Relaxed structures: Pnnm CaCl2(010) on P63/mmc BN(0001)

2 cells of CaCl2(010) on 10 of BN(0001), with [001] along [1-100]; the film is strained by +4.6% and +0.8% in the plane and −3.3% along its normal. The learned potential PET-MAD placed the film on the substrate, for up to three pairs of terminations. DFT then relaxed up to 6 Å on each side of the interface, with the rest of the substrate held and the rest of the film rigid, and the same atoms of each slab alone.

The interface (60 B, 12 Ca, 24 Cl and 60 N atoms), relaxed in r2SCAN+rVV10:
156
Lattice="0 4.3341 0 -12.5114 0 0 0 0 51.2" pbc="T T F"
N -11.244 0.723 6.707
N -8.742 0.723 6.707
N -6.239 0.723 6.707
N -3.737 0.723 6.707
N -1.235 0.723 6.707
B -12.495 1.445 6.707
B -9.992 1.445 6.707
B -7.49 1.445 6.707
B -4.988 1.445 6.707
B -2.486 1.445 6.707
N -12.495 2.89 6.707
N -9.993 2.89 6.707
N -7.49 2.89 6.707
N -4.988 2.89 6.707
N -2.486 2.89 6.707
B -11.244 3.612 6.707
B -8.741 3.612 6.707
B -6.239 3.612 6.707
B -3.737 3.612 6.707
B -1.234 3.612 6.707
B -11.27 0.713 10.03
B -8.768 0.713 10.03
B -6.265 0.713 10.03
B -3.763 0.713 10.03
B -1.261 0.713 10.03
N -10.019 1.436 10.03
N -7.517 1.436 10.03
N -5.014 1.436 10.03
N -2.512 1.436 10.03
N -0.01 1.436 10.03
B -10.019 2.88 10.03
B -7.516 2.88 10.03
B -5.014 2.88 10.03
B -2.512 2.88 10.03
B -0.01 2.88 10.03
N -11.27 3.603 10.03
N -8.768 3.603 10.03
N -6.266 3.603 10.03
N -3.763 3.603 10.03
N -1.261 3.603 10.03
N -11.26 0.722 13.399
N -8.758 0.722 13.399
N -6.256 0.722 13.399
N -3.753 0.722 13.399
N -1.251 0.722 13.399
B -10.009 1.445 13.399
B -7.507 1.445 13.399
B -5.005 1.445 13.399
B -2.502 1.445 13.399
B 0 1.445 13.399
N -10.009 2.889 13.399
N -7.507 2.889 13.399
N -5.005 2.889 13.399
N -2.502 2.889 13.399
N 0 2.889 13.399
B -11.26 3.612 13.399
B -8.758 3.612 13.399
B -6.256 3.612 13.399
B -3.753 3.612 13.399
B -1.251 3.612 13.399
B -11.26 0.722 16.635
B -8.758 0.722 16.635
B -6.256 0.722 16.635
B -3.753 0.722 16.635
B -1.251 0.722 16.635
N -10.009 1.445 16.635
N -7.507 1.445 16.635
N -5.005 1.445 16.635
N -2.502 1.445 16.635
N 0 1.445 16.635
B -10.009 2.889 16.635
B -7.507 2.889 16.635
B -5.005 2.889 16.635
B -2.502 2.889 16.635
B 0 2.889 16.635
N -11.26 3.612 16.635
N -8.758 3.612 16.635
N -6.256 3.612 16.635
N -3.753 3.612 16.635
N -1.251 3.612 16.635
N -11.243 0.716 19.966
N -8.74 0.716 19.963
N -6.238 0.716 19.967
N -3.736 0.716 19.969
N -1.234 0.716 19.967
B -12.494 1.438 19.966
B -9.991 1.438 19.963
B -7.489 1.438 19.964
B -4.987 1.438 19.968
B -2.485 1.438 19.968
N -12.494 2.883 19.966
N -9.991 2.883 19.963
N -7.489 2.883 19.963
N -4.987 2.883 19.969
N -2.485 2.883 19.968
B -11.242 3.605 19.965
B -8.74 3.605 19.964
B -6.238 3.605 19.966
B -3.736 3.605 19.969
B -1.233 3.605 19.968
N -8.734 3.594 23.236
B -11.237 0.705 23.295
B -8.733 0.702 23.272
B -6.234 0.704 23.301
B -3.728 0.703 23.296
B -1.228 0.703 23.29
N -12.488 1.427 23.301
N -9.985 1.427 23.299
N -7.484 1.427 23.284
N -4.981 1.427 23.32
N -2.479 1.428 23.293
B -12.489 2.873 23.289
B -9.982 2.873 23.274
B -7.484 2.872 23.274
B -4.981 2.873 23.297
B -2.477 2.873 23.283
N -11.235 3.594 23.297
N -6.232 3.594 23.297
N -3.73 3.594 23.282
N -1.226 3.594 23.269
Cl -8.59 3.961 26.59
Cl -2.346 3.977 26.58
Ca -9.731 1.793 27.693
Ca -3.481 1.81 27.69
Cl -11.334 3.961 28.572
Cl -5.081 3.975 28.573
Cl -8.123 1.801 29.829
Cl -1.865 1.803 29.822
Ca -6.665 3.969 30.77
Ca -0.41 3.97 30.768
Cl -11.529 1.802 31.796
Cl -5.273 1.802 31.796
Cl -8.402 3.969 32.858
Cl -2.147 3.969 32.858
Ca -9.796 1.803 33.891
Ca -3.54 1.803 33.891
Cl -11.195 3.971 34.92
Cl -4.94 3.971 34.92
Cl -8.066 1.804 35.989
Cl -1.811 1.804 35.989
Ca -6.668 3.971 37.021
Ca -0.412 3.971 37.021
Cl -11.529 1.802 38.051
Cl -5.273 1.802 38.051
Cl -8.402 3.969 39.114
Cl -2.147 3.969 39.114
Ca -9.787 1.802 40.137
Ca -3.531 1.802 40.137
Cl -11.228 3.969 41.112
Cl -4.972 3.969 41.112
Cl -8.159 1.798 42.3
Cl -1.903 1.798 42.3
Ca -6.602 3.964 43.246
Ca -0.346 3.964 43.246
Cl -11.814 1.796 44.451
Cl -5.559 1.796 44.451

The strained slab of Pnnm CaCl2(010) alone (12 Ca and 24 Cl atoms), relaxed in r2SCAN+rVV10:
36
Lattice="0 4.3341 0 -12.5114 0 0 0 0 32" pbc="T T F"
Cl -8.657 3.964 7.004
Cl -2.399 3.968 7.006
Ca -9.701 1.797 8.21
Ca -3.445 1.803 8.212
Cl -11.266 3.964 9.146
Cl -5.013 3.966 9.146
Cl -8.074 1.801 10.346
Cl -1.819 1.803 10.346
Ca -6.631 3.97 11.317
Ca -0.376 3.97 11.317
Cl -11.5 1.802 12.341
Cl -5.245 1.802 12.341
Cl -8.374 3.968 13.403
Cl -2.118 3.968 13.403
Ca -9.767 1.803 14.435
Ca -3.512 1.803 14.435
Cl -11.167 3.971 15.465
Cl -4.911 3.971 15.465
Cl -8.038 1.804 16.534
Cl -1.782 1.804 16.534
Ca -6.64 3.971 17.566
Ca -0.384 3.971 17.566
Cl -11.5 1.802 18.596
Cl -5.245 1.802 18.596
Cl -8.374 3.968 19.659
Cl -2.118 3.968 19.659
Ca -9.758 1.802 20.682
Ca -3.503 1.802 20.682
Cl -11.199 3.969 21.657
Cl -4.944 3.969 21.657
Cl -8.13 1.798 22.845
Cl -1.874 1.798 22.845
Ca -6.573 3.964 23.791
Ca -0.318 3.964 23.791
Cl -11.786 1.796 24.996
Cl -5.53 1.796 24.996
